Relaxed surfaces of WAl2O6 (P-31m)

Miller indices refer to the conventional cell with roughly a = 4.8 Å, c = 4.2 Å. A slab's termination, or an adsorbate's site, needn't be the most stable one. Unless it was free, the lattice is the bulk crystal's, which may come from another functional.

A (11-20) slab (16 Al, 48 O and 8 W atoms), relaxed in r2SCAN+rVV10 with the first 24 atoms held:
72
Lattice="4.2646 0 0 0 8.2224 0 0 0 32.9556" pbc="T T F"
O 3.159 0 13.718
O 3.159 2.749 13.704
O 3.159 5.474 13.704
O 1.106 1.363 14.504
O 1.106 4.111 14.491
O 1.106 6.86 14.504
W 0 0 15.291
Al 2.132 2.741 15.291
Al 2.132 5.482 15.291
O 3.159 1.363 16.078
O 3.159 4.111 16.091
O 3.159 6.86 16.078
O 1.106 0 16.864
O 1.106 2.749 16.878
O 1.106 5.474 16.878
Al 2.132 1.37 17.665
W 0 4.111 17.665
Al 2.132 6.852 17.665
O 3.159 0 18.465
O 3.159 2.749 18.451
O 3.159 5.474 18.451
O 1.106 4.111 19.238
O 1.106 1.363 19.252
O 1.106 6.86 19.252
O 1.563 0 7.182
O 0.846 2.777 7.37
O 0.846 5.445 7.37
Al 1.892 1.402 8.109
Al 1.892 6.82 8.109
W 0.088 4.111 8.305
O 2.995 2.746 8.817
O 2.995 5.476 8.817
O 3.244 0 9.022
O 1.095 1.386 9.767
O 1.061 4.111 9.807
O 1.095 6.837 9.767
W 4.227 0 10.534
Al 2.173 2.695 10.541
Al 2.173 5.527 10.541
O 3.158 4.111 11.289
O 3.168 1.375 11.352
O 3.168 6.847 11.352
O 1.126 0 12.134
O 1.108 2.76 12.125
O 1.108 5.463 12.125
Al 2.12 1.358 12.92
W 0.007 4.111 12.921
Al 2.12 6.864 12.92
W 4.257 0 20.034
Al 2.145 2.753 20.036
Al 2.145 5.47 20.036
O 3.157 1.351 20.831
O 3.138 4.111 20.822
O 3.157 6.871 20.831
O 1.096 2.736 21.603
O 1.096 5.486 21.603
O 1.107 0 21.666
Al 2.092 1.416 22.415
W 0.037 4.111 22.421
Al 2.092 6.806 22.415
O 3.204 0 23.149
O 3.17 2.726 23.189
O 3.17 5.497 23.189
O 1.021 4.111 23.933
O 1.27 1.365 24.139
O 1.27 6.857 24.139
W 4.177 0 24.651
Al 2.373 2.709 24.846
Al 2.373 5.513 24.846
O 3.418 1.334 25.586
O 3.418 6.888 25.586
O 2.702 4.111 25.774
